Relaxed crystal structures

Ti5Si2As2 (Cmce), relaxed in r2SCAN:
{"group": "Cmce", "cell": {"a": 12.75, "b": 6.699, "c": 6.624}, "sites": [["Ti", "4a", 0, 0, 0], ["Ti", "16g", 0.1337, 0.1641, 0.3344], ["Si", "8f", 0, 0.1287, 0.6273], ["As", "8d", 0.2034, 0, 0]]}

Ti5Si2Te2 (Cmce), relaxed in r2SCAN:
{"group": "Cmce", "cell": {"a": 13.863, "b": 6.769, "c": 6.769}, "sites": [["Ti", "4a", 0, 0, 0], ["Ti", "16g", 0.1177, 0.1658, 0.3302], ["Si", "8f", 0, 0.1273, 0.6251], ["Te", "8d", 0.2058, 0, 0]]}

Ti5Si2Sb2 (Cmce), relaxed in r2SCAN:
{"group": "Cmce", "cell": {"a": 13.452, "b": 6.872, "c": 6.809}, "sites": [["Ti", "4a", 0, 0, 0], ["Ti", "16g", 0.1208, 0.1642, 0.3313], ["Si", "8f", 0, 0.1271, 0.6256], ["Sb", "8d", 0.209, 0, 0]]}

Ti5Si3Te (P21/c), relaxed in r2SCAN:
{"group": "P2_1/c", "cell": {"a": 13.329, "b": 6.691, "c": 6.614, "beta": 94.47}, "sites": [["Ti", "4e", 0.2354, -0.0019, 0.7049], ["Ti", "4e", 0.0914, 0.1747, 0.0167], ["Ti", "4e", 0.1181, 0.8218, 0.3593], ["Ti", "4e", 0.3616, 0.1742, 0.065], ["Ti", "4e", 0.3604, 0.8393, 0.392], ["Si", "4e", 0.2309, 0.3652, 0.8347], ["Si", "4e", 0.2379, 0.8826, 0.0792], ["Si", "4e", 0.0367, 0.9699, 0.6782], ["Te", "4e", 0.4535, -0.0053, 0.7466]]}

Ti4Si2Te (Cmce), relaxed in r2SCAN:
{"group": "Cmce", "cell": {"a": 20.607, "b": 6.741, "c": 6.724}, "sites": [["Ti", "8f", 0, 0.1708, 0.3275], ["Ti", "8d", 0.0801, 0, 0], ["Ti", "16g", 0.162, 0.1633, 0.333], ["Si", "16g", 0.0818, 0.1278, 0.6272], ["Te", "8d", 0.2197, 0, 0]]}

Ti11Si6Te2 (Cmce), relaxed in r2SCAN:
{"group": "Cmce", "cell": {"a": 27.309, "b": 6.735, "c": 6.718}, "sites": [["Ti", "4a", 0, 0, 0], ["Ti", "16g", 0.0615, 0.1715, 0.3277], ["Ti", "8d", 0.1215, 0, 0], ["Ti", "16g", 0.1837, 0.1634, 0.3336], ["Si", "8f", 0, 0.1271, 0.6267], ["Si", "16g", 0.123, 0.1273, 0.6273], ["Te", "8d", 0.2271, 0, 0]]}

Ti5Si3Te (C2/c), relaxed in r2SCAN:
{"group": "C2/c", "cell": {"a": 27.927, "b": 6.707, "c": 6.609, "beta": 108.16}, "sites": [["Ti", "8f", 0.3678, 0.2482, 0.8222], ["Ti", "8f", 0.2957, 0.4247, 0.0612], ["Ti", "8f", 0.309, 0.0724, 0.418], ["Ti", "8f", 0.4307, 0.4194, 0.2415], ["Ti", "8f", 0.4304, 0.0901, 0.5746], ["Si", "8f", 0.3656, 0.6154, 0.9499], ["Si", "8f", 0.3689, 0.1317, 0.1985], ["Si", "8f", 0.2685, 0.2197, 0.6968], ["Te", "8f", 0.4767, 0.2486, 0.9705]]}

Ti10Si5Te2 (Ccce), relaxed in r2SCAN:
{"group": "Ccce", "origin": 1, "cell": {"a": 25.301, "b": 6.656, "c": 6.664}, "sites": [["Si", "4a", 0, 0, 0], ["Ti", "16i", 0.0442, 0.1669, 0.3333], ["Ti", "8e", 0.111, 0, 0], ["Si", "16i", 0.1111, 0.1283, 0.6287], ["Ti", "16i", 0.1773, 0.1663, 0.3364], ["Te", "8e", 0.2254, 0, 0]]}

Ti3Si5Sb (Pmmn), relaxed in r2SCAN:
{"group": "Pmmn", "origin": 2, "cell": {"a": 3.558, "b": 3.578, "c": 21.729}, "sites": [["Ti", "2a", 0.25, 0.25, 0.9088], ["Ti", "2b", 0.25, 0.75, 0.7823], ["Ti", "2b", 0.25, 0.75, 0.4005], ["Si", "2b", 0.25, 0.75, -0.0003], ["Si", "2a", 0.25, 0.25, 0.1193], ["Si", "2b", 0.25, 0.75, 0.1923], ["Si", "2a", 0.25, 0.25, 0.3117], ["Si", "2a", 0.25, 0.25, 0.6884], ["Sb", "2b", 0.25, 0.75, 0.544]]}

Ti9Si5Te2 (P21/c), relaxed in r2SCAN:
{"group": "P2_1/c", "cell": {"a": 24.01, "b": 6.703, "c": 6.67, "beta": 100.53}, "sites": [["Ti", "4e", 0.1321, 0.9984, 0.7547], ["Ti", "4e", 0.0514, 0.1752, 0.0364], ["Ti", "4e", 0.0664, 0.8215, 0.3847], ["Ti", "4e", 0.2029, 0.1726, 0.141], ["Ti", "4e", 0.2024, 0.8377, 0.4682], ["Ti", "4e", 0.5, 0.1722, 0.8287], ["Ti", "4e", 0.4294, 0, 0.4536], ["Ti", "4e", 0.3578, 0.1659, 0.7428], ["Ti", "4e", 0.3578, 0.8317, 0.0693], ["Si", "4e", 0.1298, 0.3657, 0.8835], ["Si", "4e", 0.1334, 0.8826, 0.13], ["Si", "4e", 0.0207, 0.9701, 0.6857], ["Si", "4e", 0.4282, 0.3729, 0.5808], ["Si", "4e", 0.4283, 0.6276, 0.3248], ["Te", "4e", 0.2541, 0.9973, 0.8411], ["Te", "4e", 0.3067, 0.002, 0.3719]]}

Ti9Si5Te2 (P21/c), relaxed in PBEsol:
{"group": "P2_1/c", "cell": {"a": 23.706, "b": 6.655, "c": 6.628, "beta": 100.55}, "sites": [["Ti", "4e", 0.1332, 0.9977, 0.7559], ["Ti", "4e", 0.0513, 0.1744, 0.0371], ["Ti", "4e", 0.0668, 0.8216, 0.3859], ["Ti", "4e", 0.2044, 0.1738, 0.142], ["Ti", "4e", 0.2039, 0.8374, 0.4704], ["Ti", "4e", 0.4999, 0.1721, 0.8289], ["Ti", "4e", 0.4289, 0, 0.4535], ["Ti", "4e", 0.3567, 0.1662, 0.7418], ["Ti", "4e", 0.3567, 0.8307, 0.0696], ["Si", "4e", 0.1301, 0.3644, 0.885], ["Si", "4e", 0.1342, 0.8826, 0.1306], ["Si", "4e", 0.021, 0.9701, 0.6871], ["Si", "4e", 0.4278, 0.3725, 0.5813], ["Si", "4e", 0.428, 0.628, 0.3244], ["Te", "4e", 0.2552, 0.9971, 0.8429], ["Te", "4e", 0.3061, 0.0022, 0.3717]]}

Ti9Si5Te2 (P42/mcm), relaxed in r2SCAN:
{"group": "P4_2/mcm", "cell": {"a": 10.22, "c": 5.015}, "sites": [["Ti", "2b", 0, 0, 0.25], ["Ti", "8n", 0.0598, 0.7213, 0], ["Ti", "8n", 0.2068, 0.4159, 0], ["Si", "2d", 0.5, 0.5, 0.25], ["Si", "4e", 0, 0.5, 0.25], ["Si", "4i", 0.16, 0.16, 0], ["Te", "4j", 0.3217, 0.3217, 0.5]]}
